Relaxed structures from a DFT study of an O vacancy in amorphous In-Ga-Zn oxide (In:Ga:Zn = 2:1:3)

They can include metastable forms and reference structures, such as a clean host or a free molecule. Learned potentials proposed many of the starting structures, and made any amorphous part.

A periodic cell (Ga12In24O89Zn36, charge +2), relaxed in r2SCAN:
161
Lattice="12.759 0 0 0 12.759 0 0 0 12.759" pbc="T T T"
Zn 4.625 3.441 0.099
O 3.281 2.04 0.167
O 7.265 4.738 0.207
Zn 6.329 11.217 0.238
O 5.595 0.276 0.379
Zn 9.072 0.406 0.414
Zn 1.25 11.588 0.531
O 3.463 4.882 0.652
Ga 11.985 9.275 0.703
Zn 10.804 5.882 0.836
Zn 11.704 2.597 0.869
O 0.912 9.771 1.048
O 10.864 10.71 0.964
Ga 7.457 3.188 1.136
In 1.295 4.849 1.078
O 7.028 7.739 1.11
O 5.212 9.941 1.22
Zn 2.142 8.417 1.381
O 11.962 4.478 1.525
O 11.346 7.752 1.482
Zn 9.207 8.138 1.53
Zn 1.913 1.809 1.566
Zn 7.195 5.937 1.656
O 1.012 0.17 1.84
O 5.644 2.971 1.794
O 9.243 6.171 1.954
O 1.517 6.687 2.16
O 9.04 12.595 2.22
In 5.546 0.891 2.388
O 8.498 2.794 2.543
Zn 6.227 8.869 2.453
Ga 9.97 11.064 2.545
O 1.824 3.522 2.642
O 11.545 1.989 2.747
Zn 4.136 10.551 2.689
O 9.073 9.505 2.903
O 3.575 1.349 2.994
Zn 12.446 7.339 3.015
O 3.308 8.59 3.002
Zn 9.751 1.37 3.082
In 3.879 3.555 3.131
O 5.666 11.702 3.101
Zn 12.626 0.404 3.346
Ga 2.896 6.797 3.393
O 7.178 5.204 3.521
In 11.692 3.994 3.595
O 4.23 5.583 3.655
Ga 8.958 5.768 3.704
O 2.744 11.156 3.783
O 11.201 11.672 3.893
O 0.147 8.955 3.952
Ga 2.825 0.166 4.221
O 12.241 5.902 4.205
O 6.547 8.26 4.184
O 6.335 1.43 4.335
Zn 5.938 6.414 4.373
In 7.881 2.982 4.566
O 9.709 4.316 4.623
In 2.062 9.376 4.734
O 1.231 0.886 4.837
O 9.362 7.049 4.905
In 8.523 8.947 4.909
Ga 11.925 10.162 4.885
O 9.423 1.444 5.046
In 6.164 12.057 5.026
O 2.284 7.057 5.109
O 8.06 11.119 5.213
O 3.643 3.293 5.277
O 12.376 3.287 5.372
O 4.03 0.14 5.681
In 1.595 2.961 5.656
In 9.82 12.177 5.722
O 10.394 9.883 5.85
O 0.549 10.87 5.855
Zn 3.57 5.598 5.956
In 0.485 6.254 5.974
In 5.204 1.993 6.119
Zn 10.918 2.229 6.093
O 6.708 3.454 6.203
Zn 9.947 5.698 6.177
O 5.327 6.391 6.278
O 5.512 10.29 6.303
Zn 5.696 8.341 6.59
Zn 0.579 12.748 6.568
O 2.77 9.494 6.683
O 11.424 0.375 6.755
O 1.956 4.923 6.848
O 7.719 8.621 6.927
O 6.455 0.018 7.038
In 3.774 11.244 7.049
Zn 6.639 5.112 7.138
O 0.111 8.081 7.079
O 11.535 5.74 7.194
In 7.415 10.757 7.288
O 1.006 2.098 7.485
O 8.518 5.556 7.585
In 0.973 9.872 7.743
O 9.31 11.593 7.796
O 10.682 2.936 7.883
Zn 10.415 9.905 7.857
O 2.012 12.185 8
O 4.563 1.895 8.144
Ga 11.707 7.236 8.207
Zn 8.297 7.417 8.348
Zn 9.386 4.115 8.525
Ga 12.356 2.771 8.609
O 12.008 10.793 8.594
Zn 5.56 0.263 8.718
In 2.552 1.452 8.669
O 5.314 8.25 8.657
O 10.159 8.158 8.764
In 10.847 12.738 8.829
Zn 1.958 4.875 8.859
O 5.769 5.053 8.943
O 4.326 11.189 9.119
O 7.262 10.319 9.298
Ga 4.863 6.65 9.379
Zn 4.761 3.401 9.45
O 0.262 4.175 9.507
Ga 5.508 9.855 9.595
O 12.286 1.247 9.656
O 3.062 6.317 9.716
O 9.208 0.989 9.809
O 2.849 3.352 9.778
O 1.582 9.593 9.774
O 12.391 6.973 9.862
In 8.185 11.959 10.222
O 8.761 3.806 10.299
O 8.069 6.886 10.303
In 2.275 11.489 10.274
O 6.33 0.131 10.378
O 10.176 11.233 10.534
O 2.822 0.718 10.571
Zn 12.055 10.615 10.56
In 7.083 4.948 10.858
Zn 12.361 5.213 10.908
In 10.273 7.548 10.874
In 1.07 7.978 10.993
Ga 9.297 2.259 11.111
O 5.648 3.271 11.19
O 5.447 6.538 11.223
Zn 2.139 2.546 11.393
O 5.711 9.603 11.412
O 0.426 11.914 11.487
Zn 12.441 0.958 11.559
O 11.948 8.921 11.615
Zn 6.289 1.474 11.656
O 10.719 5.725 11.726
In 3.388 6.146 11.826
In 7.032 8.017 11.798
O 1.165 5.923 11.98
Zn 9.641 10.46 12.224
Zn 3.812 0.292 12.314
O 10.593 1.586 12.336
O 2.824 8.132 12.284
O 9.085 8.597 12.293
O 3.059 11.274 12.293
Zn 4.039 9.619 12.428
O 8.087 11.633 12.374
O 7.986 1.979 12.53
O 0.584 2.518 12.541

A periodic cell (Ga12In24O89Zn36, charge +2), relaxed in HSE06:
161
Lattice="12.759 0 0 0 12.759 0 0 0 12.759" pbc="T T T"
O 3.284 2.037 0.146
Zn 4.612 3.453 0.12
O 7.257 4.718 0.214
Zn 6.339 11.246 0.284
O 5.587 0.292 0.402
Zn 9.075 0.41 0.421
Zn 1.237 11.584 0.522
O 3.457 4.914 0.609
Ga 11.976 9.27 0.699
Zn 10.817 5.875 0.834
Zn 11.729 2.601 0.868
O 0.902 9.762 1.029
O 10.847 10.69 0.966
In 1.319 4.879 1.08
O 7.039 7.74 1.091
Ga 7.433 3.179 1.154
O 5.221 9.948 1.224
Zn 2.143 8.42 1.373
Zn 1.929 1.806 1.55
O 11.992 4.486 1.531
O 11.351 7.75 1.484
Zn 9.218 8.135 1.527
Zn 7.211 5.942 1.639
O 0.992 0.184 1.814
O 5.62 2.971 1.82
O 9.253 6.166 1.954
O 1.526 6.697 2.167
O 9.062 12.595 2.221
In 5.523 0.895 2.407
Zn 6.261 8.867 2.44
Ga 9.968 11.059 2.549
O 8.461 2.778 2.563
O 1.855 3.531 2.599
O 11.541 2.007 2.748
Zn 4.143 10.547 2.706
O 9.064 9.505 2.904
O 3.564 1.338 3.002
Zn 12.451 7.346 3.023
O 3.3 8.599 3.003
Zn 9.751 1.377 3.087
O 5.662 11.712 3.113
In 3.867 3.541 3.174
Zn 12.64 0.427 3.341
Ga 2.891 6.814 3.403
O 7.168 5.224 3.504
In 11.696 4.003 3.596
O 4.194 5.575 3.696
Ga 8.945 5.759 3.698
O 2.737 11.164 3.783
O 11.191 11.667 3.898
O 0.146 8.967 3.956
Ga 2.829 0.165 4.242
O 12.265 5.897 4.207
O 6.551 8.264 4.182
O 6.326 1.416 4.344
Zn 5.933 6.417 4.375
In 7.884 2.952 4.58
O 9.709 4.313 4.604
In 2.05 9.402 4.728
O 1.235 0.88 4.849
O 9.344 7.042 4.896
In 8.523 8.942 4.909
Ga 11.918 10.166 4.888
In 6.169 12.048 5.031
O 9.423 1.437 5.051
O 2.269 7.092 5.111
O 8.064 11.119 5.213
O 3.622 3.215 5.279
O 12.389 3.265 5.347
O 4.039 0.115 5.692
In 1.591 2.956 5.685
In 9.819 12.174 5.718
O 10.39 9.87 5.842
O 0.535 10.865 5.863
Zn 3.552 5.689 5.974
In 0.482 6.272 5.975
In 5.204 1.971 6.121
Zn 10.924 2.226 6.098
O 6.699 3.438 6.186
Zn 9.944 5.698 6.169
O 5.337 6.395 6.285
O 5.521 10.295 6.314
Zn 5.729 8.344 6.604
Zn 0.57 12.739 6.574
O 2.755 9.515 6.67
O 11.411 0.37 6.758
O 1.958 4.939 6.826
O 7.741 8.633 6.933
O 6.465 0.014 7.031
Zn 6.637 5.087 7.14
O 0.121 8.082 7.094
In 3.78 11.233 7.056
O 11.539 5.767 7.176
In 7.423 10.765 7.281
O 1.014 2.103 7.506
O 8.519 5.543 7.58
In 0.97 9.872 7.743
Zn 10.416 9.898 7.848
O 9.316 11.589 7.773
O 10.692 2.961 7.874
O 2.022 12.186 7.998
O 4.571 1.883 8.139
Ga 11.721 7.235 8.217
Zn 8.317 7.401 8.347
Zn 9.371 4.1 8.54
Ga 12.351 2.766 8.62
O 12.006 10.79 8.587
Zn 5.577 0.256 8.715
In 2.571 1.44 8.657
O 5.33 8.24 8.661
O 10.17 8.144 8.777
In 10.82 12.728 8.822
Zn 1.961 4.861 8.851
O 5.787 5.041 8.952
O 4.329 11.178 9.113
O 7.253 10.355 9.284
Ga 4.89 6.638 9.383
Zn 4.764 3.392 9.461
O 0.259 4.177 9.502
O 12.237 1.241 9.646
Ga 5.515 9.851 9.586
O 3.095 6.293 9.702
O 9.194 0.981 9.82
O 2.849 3.331 9.755
O 1.575 9.603 9.771
O 12.414 6.987 9.863
In 8.17 11.964 10.242
O 8.747 3.793 10.312
O 8.066 6.873 10.312
In 2.265 11.489 10.273
O 6.33 0.146 10.385
O 10.155 11.229 10.52
O 2.813 0.705 10.552
Zn 12.04 10.623 10.553
In 7.079 4.938 10.874
Zn 12.386 5.232 10.908
In 10.27 7.545 10.876
In 1.057 8.007 11.007
Ga 9.285 2.25 11.122
O 5.642 3.276 11.205
O 5.455 6.532 11.224
Zn 2.14 2.533 11.379
O 5.72 9.575 11.393
Zn 12.424 0.958 11.545
O 0.421 11.913 11.473
O 11.938 8.924 11.612
Zn 6.291 1.482 11.668
O 10.732 5.739 11.72
In 3.385 6.175 11.801
In 7.036 8.008 11.79
O 1.17 5.955 11.988
Zn 9.633 10.451 12.216
Zn 3.816 0.288 12.299
O 10.581 1.596 12.341
O 2.823 8.149 12.271
O 9.086 8.588 12.28
O 3.056 11.274 12.278
Zn 4.061 9.631 12.417
O 8.088 11.635 12.381
O 7.981 1.98 12.547
O 0.573 2.507 12.505

A periodic cell (Ga12In24O89Zn36), relaxed in r2SCAN:
161
Lattice="12.759 0 0 0 12.759 0 0 0 12.759" pbc="T T T"
Zn 4.547 3.64 0.035
O 3.228 2.233 0.076
O 7.314 4.683 0.168
Zn 9.208 0.247 0.432
O 5.579 0.51 0.45
Zn 10.463 5.472 0.488
Ga 12.137 9.177 0.576
Zn 1.295 11.586 0.596
Zn 11.545 2.611 0.76
Ga 8.317 3.299 0.787
O 10.937 10.577 0.926
Zn 6.449 11.522 0.916
In 1.111 5.013 1.083
O 0.982 9.777 1.145
O 6.026 7.116 1.212
O 5.29 9.967 1.302
Zn 1.825 1.903 1.422
O 11.482 7.715 1.435
Zn 2.289 8.46 1.368
O 11.915 4.575 1.549
Zn 6.317 5.284 1.752
Zn 9.542 7.951 1.759
O 1.146 0.189 1.919
O 5.32 3.467 1.866
O 9.234 6.053 1.883
O 1.611 6.757 2.184
O 9.14 12.459 2.263
In 5.76 1.389 2.353
O 8.114 2.502 2.447
O 1.79 3.634 2.488
Zn 5.684 8.458 2.523
Zn 4.259 10.842 2.618
Ga 10.162 10.983 2.563
O 11.458 2.003 2.712
O 5.849 12.022 2.888
O 3.661 1.448 2.986
Zn 12.498 7.346 2.981
O 3.465 8.594 3.037
O 9.275 9.428 2.976
Zn 9.662 1.357 3.057
Zn 12.641 0.512 3.324
In 3.729 3.591 3.256
O 4.282 5.625 3.532
Ga 2.946 6.833 3.453
In 11.674 4.034 3.554
O 7.119 5.021 3.642
Ga 8.843 5.714 3.588
O 2.868 11.233 3.759
O 11.33 11.649 3.9
O 0.257 8.913 4.025
Ga 2.862 0.276 4.159
O 12.313 5.923 4.202
O 6.466 8.198 4.253
O 6.304 1.536 4.41
O 9.684 4.292 4.524
Zn 5.946 6.322 4.461
In 7.854 3.026 4.587
In 2.174 9.457 4.714
O 1.278 0.975 4.823
O 9.254 6.999 4.805
In 8.466 8.931 4.875
Ga 11.996 10.119 4.925
In 6.172 12.134 4.932
O 9.395 1.431 5.033
O 2.357 7.069 5.171
O 8.043 11.131 5.164
O 12.342 3.273 5.32
O 3.584 3.386 5.401
O 4.073 0.166 5.633
In 9.846 12.132 5.643
In 1.537 3.07 5.787
O 10.413 9.881 5.813
O 0.596 10.905 5.868
In 0.476 6.397 5.969
Zn 10.908 2.225 6.06
Zn 9.928 5.762 6.12
In 5.197 2.012 6.206
Zn 3.512 5.659 6.173
O 5.529 10.329 6.208
O 6.75 3.417 6.32
O 5.295 6.361 6.317
Zn 0.649 0.037 6.51
Zn 5.711 8.354 6.547
O 11.46 0.361 6.644
O 2.805 9.542 6.675
O 7.746 8.636 6.918
O 6.44 0.032 7.012
O 1.849 5.017 6.96
O -0.001 8.22 7.034
O 11.518 5.779 7.144
In 3.836 11.287 7.061
Zn 6.628 5.104 7.184
In 7.41 10.806 7.256
O 0.964 2.1 7.523
O 8.532 5.555 7.567
O 9.356 11.557 7.744
In 0.996 9.935 7.763
Zn 10.437 9.851 7.822
O 10.687 2.843 7.905
O 2.044 12.207 7.96
O 4.55 1.836 8.211
Ga 11.783 7.21 8.255
Zn 8.283 7.416 8.375
Zn 9.361 4.067 8.479
O 5.271 8.198 8.584
In 10.896 0.015 8.675
In 2.522 1.443 8.716
Ga 12.343 2.735 8.701
O 10.238 8.104 8.745
O 11.956 10.818 8.685
Zn 5.632 0.234 8.765
O 5.709 5.034 8.92
Zn 1.767 5.064 9.032
O 4.377 11.167 9.136
O 7.228 10.306 9.235
Ga 4.837 6.642 9.44
Zn 4.695 3.415 9.486
O 0.28 6.737 9.478
O 12.36 1.145 9.645
Ga 5.516 9.751 9.599
O 2.772 3.395 9.699
O 1.746 9.588 9.705
O 0.197 4.027 9.768
O 3.057 6.386 9.917
O 9.412 0.672 9.996
O 8.69 3.562 10.175
O 8.016 6.985 10.316
O 6.466 0.114 10.386
In 2.321 11.456 10.35
In 8.217 11.738 10.386
O 2.743 0.711 10.622
Zn 11.894 10.539 10.648
O 9.883 10.27 10.733
In 7.139 4.875 10.811
Zn 12.285 5.421 10.853
In 1.374 7.868 10.855
In 9.96 7.957 10.908
Ga 9.482 2.168 11.204
O 5.647 3.245 11.171
O 5.518 6.385 11.183
Zn 1.988 2.713 11.338
O 5.671 9.345 11.362
O 10.679 6.124 11.479
O 12.161 8.766 11.51
O 0.43 11.737 11.515
Zn 12.506 0.8 11.568
Zn 6.356 1.499 11.636
O 1.135 5.908 11.996
In 3.556 5.988 12.112
In 6.827 7.762 12.123
O 10.722 1.111 12.328
O 2.974 8.085 12.331
Zn 3.812 0.44 12.352
O 3.132 11.349 12.379
O 8.088 1.768 12.455
Zn 4.152 9.695 12.458
O 8.006 11.561 12.546
O 0.524 2.396 12.57
Zn 9.351 10.22 12.634
O 8.773 8.372 12.71
O 9.965 3.567 12.757

A periodic cell (Ga12In24O89Zn36), relaxed in HSE06:
161
Lattice="12.759 0 0 0 12.759 0 0 0 12.759" pbc="T T T"
O 3.241 2.205 0.067
Zn 4.537 3.635 0.05
O 7.324 4.655 0.169
Zn 9.216 0.238 0.434
O 5.578 0.51 0.466
Zn 10.465 5.467 0.493
Ga 12.126 9.177 0.584
Zn 1.283 11.576 0.579
Zn 11.558 2.611 0.757
Ga 8.345 3.292 0.793
O 10.916 10.562 0.935
Zn 6.449 11.526 0.932
In 1.108 5.029 1.088
O 0.975 9.771 1.137
O 6.043 7.104 1.198
O 5.284 9.972 1.302
Zn 1.824 1.904 1.404
Zn 2.279 8.453 1.356
O 11.478 7.725 1.454
O 11.926 4.58 1.561
Zn 6.354 5.274 1.745
Zn 9.538 7.952 1.758
O 1.122 0.195 1.882
O 5.3 3.463 1.896
O 9.235 6.052 1.892
O 1.615 6.757 2.186
O 9.152 12.464 2.265
In 5.687 1.37 2.367
O 1.814 3.643 2.447
O 8.171 2.544 2.464
Zn 5.72 8.457 2.493
Zn 4.255 10.816 2.646
Ga 10.15 10.979 2.571
O 11.468 2.015 2.713
O 5.826 12.013 2.912
O 3.632 1.441 2.997
Zn 12.499 7.354 2.997
O 3.454 8.606 3.03
O 9.257 9.43 2.98
Zn 9.676 1.358 3.068
Zn 12.657 0.522 3.315
In 3.712 3.591 3.271
Ga 2.931 6.861 3.463
In 11.669 4.039 3.558
O 7.116 5.036 3.642
Ga 8.842 5.714 3.594
O 4.217 5.616 3.661
O 2.853 11.233 3.772
O 11.311 11.646 3.908
O 0.243 8.935 4.026
Ga 2.867 0.27 4.189
O 12.335 5.914 4.204
O 6.484 8.2 4.227
O 6.302 1.531 4.391
O 9.684 4.297 4.525
Zn 5.945 6.336 4.466
In 7.849 3.021 4.569
In 2.149 9.474 4.716
O 1.277 0.959 4.831
O 9.248 7.001 4.806
In 8.464 8.929 4.876
Ga 11.98 10.129 4.93
In 6.186 12.134 4.94
O 9.391 1.429 5.039
O 2.321 7.135 5.168
O 8.046 11.134 5.167
O 12.357 3.256 5.298
O 3.562 3.295 5.385
O 4.091 0.145 5.64
In 9.841 12.138 5.648
In 1.535 3.069 5.801
O 10.403 9.879 5.814
O 0.574 10.901 5.885
In 0.469 6.41 5.97
Zn 10.908 2.227 6.062
Zn 3.505 5.745 6.138
Zn 9.922 5.76 6.122
In 5.197 2 6.192
O 5.54 10.333 6.224
O 6.734 3.411 6.284
O 5.309 6.377 6.33
Zn 0.639 0.033 6.514
Zn 5.733 8.36 6.578
O 11.448 0.362 6.653
O 2.79 9.568 6.665
O 1.866 5.037 6.919
O 7.761 8.645 6.922
O 6.457 0.034 7.002
O 0.006 8.225 7.044
O 11.523 5.809 7.133
In 3.842 11.278 7.065
Zn 6.623 5.08 7.185
In 7.419 10.811 7.252
O 0.977 2.109 7.534
O 8.53 5.541 7.568
O 9.358 11.561 7.73
In 0.992 9.936 7.762
Zn 10.437 9.852 7.821
O 10.696 2.87 7.893
O 2.056 12.216 7.954
O 4.56 1.832 8.196
Ga 11.794 7.218 8.261
Zn 8.304 7.399 8.374
Zn 9.351 4.054 8.496
O 5.278 8.195 8.602
In 10.886 0.009 8.672
In 2.543 1.44 8.698
Ga 12.344 2.739 8.696
O 11.951 10.823 8.686
Zn 5.653 0.236 8.758
O 10.247 8.1 8.757
O 5.72 5.025 8.927
Zn 1.783 5.058 9.016
O 4.384 11.164 9.124
O 7.221 10.339 9.228
Ga 4.854 6.632 9.445
Zn 4.701 3.405 9.491
O 0.29 6.764 9.485
O 12.322 1.157 9.635
Ga 5.522 9.756 9.595
O 2.776 3.38 9.686
O 0.192 4.058 9.726
O 1.735 9.601 9.7
O 3.074 6.377 9.907
O 9.411 0.652 10.003
O 8.681 3.549 10.189
O 8.021 6.97 10.323
In 2.3 11.464 10.341
O 6.475 0.127 10.387
In 8.208 11.738 10.401
O 2.738 0.704 10.596
Zn 11.886 10.527 10.646
O 9.87 10.253 10.733
In 7.129 4.854 10.826
Zn 12.308 5.436 10.851
In 1.368 7.888 10.859
In 9.95 7.943 10.912
Ga 9.481 2.154 11.208
O 5.645 3.238 11.179
O 5.527 6.37 11.184
Zn 2.013 2.693 11.334
O 5.682 9.329 11.352
O 10.699 6.137 11.489
O 12.168 8.769 11.523
O 0.421 11.743 11.499
Zn 12.498 0.807 11.554
Zn 6.373 1.499 11.653
O 1.144 5.92 12.008
In 3.542 5.99 12.089
In 6.829 7.748 12.109
Zn 3.819 0.418 12.334
O 10.719 1.113 12.323
O 2.969 8.087 12.317
O 3.127 11.339 12.347
Zn 4.164 9.695 12.444
O 8.101 1.765 12.469
O 0.527 2.401 12.545
Zn 9.341 10.205 12.628
O 8.007 11.556 12.551
O 8.763 8.359 12.704
O 9.98 3.564 12.753

A periodic cell (Ga12In24O89Zn36), relaxed in r2SCAN:
161
Lattice="12.759 0 0 0 12.759 0 0 0 12.759" pbc="T T T"
O 9.973 3.634 0.041
Zn 4.613 3.287 0.052
O 3.075 4.521 0.052
O 7.265 4.662 0.165
Zn 9.254 0.266 0.43
O 5.743 0.515 0.545
Zn 10.514 5.536 0.504
Zn 1.207 11.586 0.626
Ga 12.039 9.211 0.661
Zn 11.547 2.693 0.798
Ga 8.33 3.328 0.8
In 1.192 4.971 1.026
O 10.87 10.625 0.969
O 0.941 9.757 1.092
Zn 6.598 11.497 1.075
O 5.956 7.061 1.203
O 5.335 9.966 1.3
Zn 1.852 1.886 1.421
Zn 2.265 8.463 1.363
O 11.405 7.719 1.467
O 11.974 4.643 1.562
Zn 6.286 5.242 1.77
Zn 9.454 7.944 1.767
O 1.12 0.192 1.924
O 5.303 3.438 1.882
O 9.187 6.039 1.861
O 1.631 6.73 2.147
O 9.077 12.499 2.275
In 5.88 1.405 2.433
O 8.089 2.509 2.457
Zn 5.67 8.418 2.511
O 1.738 3.563 2.559
Ga 10.075 11.009 2.6
O 11.46 2.022 2.726
Zn 4.305 10.782 2.668
O 3.707 1.397 2.93
O 5.883 11.987 2.925
Zn 12.5 7.283 2.951
O 3.466 8.582 2.999
O 9.176 9.445 2.955
Zn 9.663 1.383 3.066
Zn 12.636 0.522 3.338
In 3.696 3.549 3.264
Ga 2.949 6.822 3.432
In 11.785 4.028 3.568
O 4.266 5.591 3.566
Ga 8.862 5.683 3.579
O 7.131 4.989 3.658
O 2.868 11.206 3.739
O 0.226 8.895 3.949
O 11.284 11.639 3.909
Ga 2.894 0.255 4.131
O 12.309 5.93 4.241
O 6.448 8.166 4.247
O 6.356 1.522 4.465
O 9.725 4.284 4.52
Zn 5.954 6.286 4.465
In 7.888 3.023 4.641
In 2.123 9.447 4.711
O 1.308 0.966 4.795
O 9.26 6.994 4.776
In 8.457 8.922 4.881
Ga 11.959 10.058 4.907
O 9.425 1.442 5.047
In 6.193 12.123 4.962
O 2.355 7.073 5.145
O 8.065 11.133 5.173
O 3.627 3.329 5.403
O 12.402 3.264 5.354
O 4.119 0.138 5.582
In 9.864 12.141 5.656
In 1.595 3.006 5.846
O 10.391 9.861 5.826
O 0.576 10.852 5.795
In 0.496 6.418 5.993
Zn 10.943 2.241 6.062
Zn 3.533 5.65 6.121
Zn 9.97 5.78 6.094
O 5.551 10.312 6.184
In 5.204 1.967 6.265
O 5.319 6.322 6.333
O 6.774 3.368 6.37
Zn 0.663 12.752 6.432
Zn 5.724 8.341 6.502
O 11.497 0.374 6.638
O 2.804 9.487 6.656
O 1.878 5.002 6.91
O 7.744 8.632 6.899
O 6.442 0.024 7.04
O 12.752 8.288 6.996
In 3.831 11.248 7.001
Zn 6.681 5.075 7.172
O 11.53 5.831 7.166
In 7.42 10.805 7.264
O 1.065 2.125 7.631
O 8.568 5.564 7.553
O 9.356 11.611 7.746
O 2.014 12.13 7.745
Zn 10.427 9.91 7.847
In 1.017 10.005 7.769
O 10.732 2.857 7.913
O 4.464 1.752 8.245
Ga 11.753 7.312 8.225
Zn 8.255 7.415 8.365
Zn 9.409 4.094 8.481
O 5.369 8.139 8.551
In 10.908 0.097 8.671
Ga 12.404 2.803 8.701
O 10.176 8.15 8.74
O 11.936 10.883 8.709
Zn 5.557 0.149 8.78
O 5.799 4.932 8.931
Zn 1.854 4.966 8.931
In 2.436 1.264 8.985
O 4.433 11.121 9.057
O 7.269 10.263 9.236
Ga 4.925 6.556 9.332
Zn 4.714 3.314 9.465
O 0.208 6.97 9.511
O 3.116 6.307 9.637
Ga 5.545 9.707 9.561
O 12.34 1.245 9.696
O 0.226 4.176 9.702
O 2.795 3.318 9.786
O 1.704 9.764 9.768
O 9.43 0.677 10.034
O 8.741 3.574 10.178
O 7.947 6.933 10.323
O 6.442 0.056 10.393
In 2.297 11.662 10.385
In 8.218 11.737 10.381
O 9.839 10.304 10.74
Zn 11.826 10.68 10.683
In 7.126 4.806 10.811
Zn 12.314 5.569 10.793
In 9.905 7.978 10.898
In 1.137 8.147 10.947
Ga 9.519 2.192 11.211
O 5.659 3.162 11.161
O 5.393 6.308 11.178
O 5.665 9.273 11.323
Zn 2.07 3.062 11.525
O 10.681 6.174 11.48
Zn 12.546 0.943 11.609
Zn 6.425 1.43 11.639
O 12.001 8.904 11.577
O 0.389 11.851 11.572
In 3.338 6.231 11.755
O 1.087 6.171 11.987
In 6.774 7.676 12.114
O 2.915 8.229 12.274
O 10.757 1.182 12.365
Zn 4.207 9.721 12.443
O 3.101 11.322 12.392
O 8.131 1.798 12.457
O 0.553 2.549 12.614
Zn 9.312 10.202 12.641
O 8.03 11.594 12.565
Zn 3.962 0.18 12.739
O 3.211 1.875 12.694
O 8.71 8.364 12.701

A periodic cell (Ga12In24O89Zn36), relaxed in HSE06:
161
Lattice="12.759 0 0 0 12.759 0 0 0 12.759" pbc="T T T"
O 3.062 4.54 0.005
Zn 4.602 3.311 0.072
O 9.984 3.632 0.063
O 7.276 4.627 0.16
Zn 9.259 0.254 0.43
Zn 10.518 5.527 0.512
O 5.741 0.527 0.565
Zn 1.19 11.574 0.634
Ga 12.022 9.211 0.681
Zn 11.561 2.698 0.793
Ga 8.349 3.306 0.803
In 1.209 4.984 1.022
O 10.848 10.612 0.987
O 0.939 9.736 1.063
Zn 6.589 11.503 1.085
O 5.979 7.046 1.192
Zn 2.27 8.449 1.344
O 5.323 9.973 1.291
Zn 1.852 1.891 1.398
O 11.396 7.726 1.491
O 12.002 4.652 1.571
Zn 6.349 5.235 1.761
Zn 9.444 7.941 1.766
O 1.1 0.206 1.897
O 5.279 3.459 1.915
O 9.185 6.034 1.874
O 1.641 6.727 2.149
O 9.086 12.505 2.275
In 5.846 1.402 2.448
O 8.089 2.519 2.464
O 1.775 3.569 2.522
Zn 5.68 8.414 2.483
Ga 10.055 11.006 2.613
O 11.454 2.041 2.723
Zn 4.303 10.763 2.689
O 3.703 1.377 2.931
O 5.869 11.979 2.94
Zn 12.502 7.291 2.967
O 3.481 8.575 2.971
O 9.156 9.444 2.959
Zn 9.662 1.387 3.075
Zn 12.654 0.564 3.33
In 3.688 3.529 3.295
Ga 2.925 6.854 3.452
In 11.774 4.043 3.567
Ga 8.859 5.684 3.589
O 7.125 5.001 3.662
O 2.853 11.196 3.748
O 4.158 5.57 3.791
O 0.209 8.928 3.936
O 11.254 11.636 3.925
Ga 2.91 0.244 4.149
O 12.33 5.925 4.25
O 6.464 8.163 4.218
O 6.362 1.508 4.457
O 9.72 4.284 4.517
Zn 5.96 6.3 4.48
In 7.883 3.014 4.633
In 2.087 9.469 4.731
O 1.315 0.949 4.789
O 9.254 6.993 4.782
In 8.455 8.918 4.882
Ga 11.936 10.066 4.909
In 6.207 12.112 4.962
O 9.42 1.445 5.05
O 2.303 7.178 5.142
O 8.072 11.134 5.172
O 12.417 3.235 5.315
O 3.61 3.195 5.393
O 4.144 0.103 5.579
In 9.857 12.149 5.657
In 1.592 2.997 5.848
O 10.38 9.846 5.827
O 0.549 10.841 5.81
Zn 3.538 5.721 6.035
In 0.494 6.441 6
Zn 10.945 2.246 6.063
Zn 9.967 5.786 6.105
O 5.567 10.309 6.189
In 5.214 1.933 6.263
O 6.757 3.358 6.341
O 5.343 6.336 6.355
Zn 0.651 12.741 6.414
Zn 5.748 8.344 6.533
O 11.486 0.378 6.642
O 2.789 9.515 6.661
O 1.907 5.015 6.84
O 7.76 8.639 6.902
O 6.461 0.023 7.026
O 0.006 8.303 7.016
In 3.843 11.238 7.001
Zn 6.68 5.048 7.178
O 11.541 5.87 7.16
In 7.43 10.809 7.257
O 1.074 2.143 7.638
O 8.569 5.553 7.559
O 9.361 11.615 7.723
O 2.026 12.144 7.707
Zn 10.426 9.911 7.843
In 1.021 10.021 7.782
O 10.748 2.896 7.898
O 4.481 1.729 8.242
Ga 11.765 7.333 8.236
Zn 8.277 7.404 8.366
Zn 9.405 4.086 8.503
O 5.386 8.128 8.57
In 10.903 0.089 8.662
Ga 12.408 2.811 8.699
O 11.927 10.892 8.716
Zn 5.58 0.127 8.778
O 10.179 8.149 8.759
In 2.457 1.238 8.945
Zn 1.9 4.912 8.873
O 5.825 4.911 8.949
O 4.471 11.117 9.025
O 7.276 10.286 9.225
Ga 4.95 6.536 9.328
Zn 4.725 3.287 9.476
O 0.201 7.029 9.538
O 3.146 6.258 9.597
Ga 5.562 9.707 9.553
O 12.301 1.26 9.686
O 0.24 4.211 9.653
O 2.801 3.274 9.763
O 1.682 9.8 9.785
O 9.429 0.652 10.027
O 8.74 3.56 10.195
O 7.945 6.911 10.337
O 6.46 0.066 10.398
In 2.235 11.699 10.419
In 8.213 11.731 10.398
O 9.819 10.293 10.746
Zn 11.8 10.675 10.689
In 7.124 4.788 10.822
Zn 12.348 5.592 10.783
In 9.901 7.955 10.909
In 1.113 8.193 10.975
Ga 9.513 2.164 11.203
O 5.657 3.159 11.18
O 5.384 6.305 11.179
O 5.674 9.27 11.313
Zn 2.087 3.057 11.514
O 10.703 6.174 11.486
Zn 12.532 0.954 11.594
O 11.979 8.911 11.599
O 0.357 11.856 11.586
Zn 6.431 1.43 11.653
In 3.314 6.24 11.704
O 1.093 6.202 11.997
In 6.766 7.67 12.099
O 2.916 8.233 12.248
O 10.747 1.187 12.354
Zn 4.21 9.735 12.42
O 3.095 11.336 12.382
O 8.142 1.788 12.46
O 0.553 2.552 12.588
Zn 9.3 10.185 12.642
O 8.029 11.585 12.574
Zn 3.966 0.188 12.738
O 3.221 1.883 12.69
O 8.699 8.348 12.693
